Relaxed crystal structures

NiIn8As7S32 (C2), relaxed in r2SCAN+rVV10:
{"group": "C2", "cell": {"a": 15.961, "b": 18.669, "c": 11.278, "beta": 134.73}, "sites": [["Ni", "2a", 0, 0, 0], ["In", "4c", 0.0001, 0.3684, 0.7502], ["In", "4c", 0.0012, 0.8722, 0.7595], ["In", "4c", 0.2491, 0.1182, 0.7487], ["In", "4c", 0.2496, 0.1176, 0.2523], ["As", "2a", 0, 0.4938, 0], ["As", "2b", 0, 0.4935, 0.5], ["As", "2b", 0, 0.9929, 0.5], ["As", "4c", 0.2484, 0.7443, 0.9986], ["As", "4c", 0.2486, 0.7442, 0.5002], ["S", "4c", 0.102, 0.0554, 0.7284], ["S", "4c", 0.1031, 0.5555, 0.2292], ["S", "4c", 0.104, 0.5551, 0.7297], ["S", "4c", 0.109, 0.0502, 0.2355], ["S", "4c", 0.1211, 0.9342, 0.0306], ["S", "4c", 0.1218, 0.684, 0.4783], ["S", "4c", 0.1244, 0.6814, 0.9791], ["S", "4c", 0.1252, 0.1794, 0.4736], ["S", "4c", 0.1246, 0.9313, 0.5189], ["S", "4c", 0.1263, 0.1819, 0.9804], ["S", "4c", 0.1258, 0.4308, 0.5231], ["S", "4c", 0.1258, 0.4317, 0.0222], ["S", "4c", 0.1445, 0.8076, 0.772], ["S", "4c", 0.1467, 0.3058, 0.27], ["S", "4c", 0.1494, 0.3071, 0.7729], ["S", "4c", 0.1499, 0.8065, 0.2726]]}

NiIn8As7S32 (C2), relaxed in r2SCANh:
{"group": "C2", "cell": {"a": 16.326, "b": 18.59, "c": 11.534, "beta": 134.55}, "sites": [["Ni", "2a", 0, 0, 0], ["In", "4c", 0, 0.3676, 0.2502], ["In", "4c", 0.0004, 0.8711, 0.2423], ["In", "4c", 0.2494, 0.1174, 0.7486], ["In", "4c", 0.2486, 0.6175, 0.7467], ["As", "2a", 0, 0.493, 0], ["As", "2b", 0, 0.4929, 0.5], ["As", "2b", 0, 0.9924, 0.5], ["As", "4c", 0.2491, 0.7435, 0.5004], ["As", "4c", 0.2487, 0.7439, 0.9996], ["S", "4c", 0.1032, 0.0544, 0.7234], ["S", "4c", 0.1035, 0.5545, 0.2237], ["S", "4c", 0.1035, 0.5544, 0.7238], ["S", "4c", 0.1109, 0.0492, 0.2301], ["S", "4c", 0.114, 0.9333, 0.0224], ["S", "4c", 0.1186, 0.9311, 0.5118], ["S", "4c", 0.1195, 0.4311, 0.0147], ["S", "4c", 0.1197, 0.4306, 0.5157], ["S", "4c", 0.1276, 0.684, 0.4848], ["S", "4c", 0.1314, 0.1787, 0.4811], ["S", "4c", 0.1306, 0.6812, 0.9869], ["S", "4c", 0.133, 0.1819, 0.9885], ["S", "4c", 0.1441, 0.8073, 0.7787], ["S", "4c", 0.1459, 0.3048, 0.2752], ["S", "4c", 0.1476, 0.3057, 0.7766], ["S", "4c", 0.15, 0.8056, 0.2783]]}

In7TiAs8S32 (I-4), relaxed in r2SCAN+rVV10:
{"group": "I-4", "cell": {"a": 11.393, "c": 18.67}, "sites": [["In", "2a", 0, 0, 0], ["In", "4f", 0, 0.5, 0], ["In", "8g", 0.2484, 0.2487, 0.2519], ["Ti", "2b", 0, 0, 0.5], ["As", "8g", 0.0002, 0.7493, 0.8753], ["As", "8g", 0.004, 0.7493, 0.3757], ["S", "8g", 0.1018, 0.874, 0.8123], ["S", "8g", 0.1029, 0.3738, 0.3148], ["S", "8g", 0.1043, 0.3757, 0.8143], ["S", "8g", 0.105, 0.8724, 0.3112], ["S", "8g", 0.1137, 0.1372, 0.4394], ["S", "8g", 0.1242, 0.147, 0.9372], ["S", "8g", 0.1252, 0.6461, 0.937], ["S", "8g", 0.1272, 0.6447, 0.4375]]}

CoIn7As8S32 (I-4), relaxed in r2SCAN+rVV10:
{"group": "I-4", "cell": {"a": 11.299, "c": 18.763}, "sites": [["Co", "2a", 0, 0, 0], ["In", "2b", 0, 0, 0.5], ["In", "4f", 0, 0.5, 0.0029], ["In", "8g", 0.2476, 0.2492, 0.7527], ["As", "8g", 0.0008, 0.252, 0.6237], ["As", "8g", 0.0059, 0.2441, 0.1236], ["S", "8g", 0.1026, 0.126, 0.6865], ["S", "8g", 0.1027, 0.6296, 0.1822], ["S", "8g", 0.1038, 0.6216, 0.6844], ["S", "8g", 0.1066, 0.1234, 0.1905], ["S", "8g", 0.1091, 0.8722, 0.0601], ["S", "8g", 0.1253, 0.8523, 0.5627], ["S", "8g", 0.1266, 0.355, 0.5614], ["S", "8g", 0.1289, 0.3508, 0.0619]]}

MnIn7As8S32 (I-4), relaxed in r2SCAN+rVV10:
{"group": "I-4", "cell": {"a": 11.526, "c": 18.125}, "sites": [["Mn", "2a", 0, 0, 0], ["In", "2b", 0, 0, 0.5], ["In", "4f", 0, 0.5, 0.0024], ["In", "8g", 0.2484, 0.251, 0.7493], ["As", "8g", 0.0014, 0.2491, 0.3743], ["As", "8g", 0.0033, 0.7513, 0.8803], ["S", "8g", 0.1012, 0.8743, 0.311], ["S", "8g", 0.1032, 0.3697, 0.8172], ["S", "8g", 0.1035, 0.8731, 0.8144], ["S", "8g", 0.1055, 0.3728, 0.3124], ["S", "8g", 0.1126, 0.1467, 0.9508], ["S", "8g", 0.1233, 0.6482, 0.4363], ["S", "8g", 0.1243, 0.1456, 0.437], ["S", "8g", 0.127, 0.6426, 0.9384]]}

In7CrAs8S32 (C2), relaxed in r2SCAN+rVV10:
{"group": "C2", "cell": {"a": 16.159, "b": 18.142, "c": 11.442, "beta": 134.2}, "sites": [["In", "2a", 0, 0, 0], ["In", "2a", 0, 0.4987, 0], ["In", "2b", 0, 0.0001, 0.5], ["In", "4c", 0.2478, 0.7473, 0.9977], ["In", "4c", 0.2498, 0.748, 0.5018], ["Cr", "2b", 0, 0.4751, 0.5], ["As", "4c", 0.0006, 0.1257, 0.2496], ["As", "4c", 0.0057, 0.6166, 0.7447], ["As", "4c", 0.2442, 0.8753, 0.2441], ["As", "4c", 0.2491, 0.8757, 0.7497], ["S", "4c", 0.102, 0.1895, 0.7287], ["S", "4c", 0.1027, 0.5473, 0.4759], ["S", "4c", 0.104, 0.1882, 0.2275], ["S", "4c", 0.1074, 0.6758, 0.2458], ["S", "4c", 0.1066, 0.6857, 0.7275], ["S", "4c", 0.1233, 0.0633, 0.4748], ["S", "4c", 0.1234, 0.0636, 0.9755], ["S", "4c", 0.1244, 0.809, 0.0242], ["S", "4c", 0.1266, 0.5607, 0.9789], ["S", "4c", 0.1265, 0.8132, 0.5244], ["S", "4c", 0.1289, 0.3137, 0.0245], ["S", "4c", 0.1298, 0.3138, 0.5288], ["S", "4c", 0.1394, 0.9354, 0.2661], ["S", "4c", 0.1444, 0.9382, 0.7692], ["S", "4c", 0.1466, 0.4381, 0.271], ["S", "4c", 0.1544, 0.4451, 0.7722]]}

In7VAs8S32 (I-4), relaxed in r2SCAN+rVV10:
{"group": "I-4", "cell": {"a": 11.394, "c": 18.581}, "sites": [["In", "2a", 0, 0, 0], ["In", "4f", 0, 0.5, 0.0009], ["In", "8g", 0.249, 0.2494, 0.749], ["V", "2b", 0, 0, 0.5], ["As", "8g", 0.0004, 0.749, 0.8756], ["As", "8g", 0.0038, 0.2484, 0.3764], ["S", "8g", 0.1018, 0.1264, 0.8127], ["S", "8g", 0.1031, 0.6283, 0.3154], ["S", "8g", 0.1049, 0.1252, 0.3119], ["S", "8g", 0.1047, 0.624, 0.8144], ["S", "8g", 0.1123, 0.8607, 0.4431], ["S", "8g", 0.1249, 0.3536, 0.9377], ["S", "8g", 0.1248, 0.8531, 0.9373], ["S", "8g", 0.1275, 0.3551, 0.4367]]}

CuIn8As7S32 (I-4), relaxed in r2SCAN+rVV10:
{"group": "I-4", "cell": {"a": 11.337, "c": 18.555}, "sites": [["Cu", "2a", 0, 0, 0], ["In", "8g", 0.0005, 0.2503, 0.3749], ["In", "8g", 0.0054, 0.7528, 0.8787], ["As", "2b", 0, 0, 0.5], ["As", "4f", 0, 0.5, 0.0002], ["As", "8g", 0.2466, 0.2506, 0.7512], ["S", "8g", 0.101, 0.6264, 0.0635], ["S", "8g", 0.1032, 0.6246, 0.5626], ["S", "8g", 0.1038, 0.1254, 0.562], ["S", "8g", 0.1089, 0.1309, 0.0546], ["S", "8g", 0.1226, 0.3548, 0.689], ["S", "8g", 0.1246, 0.8518, 0.687], ["S", "8g", 0.1245, 0.8558, 0.1859], ["S", "8g", 0.1263, 0.3509, 0.1881]]}
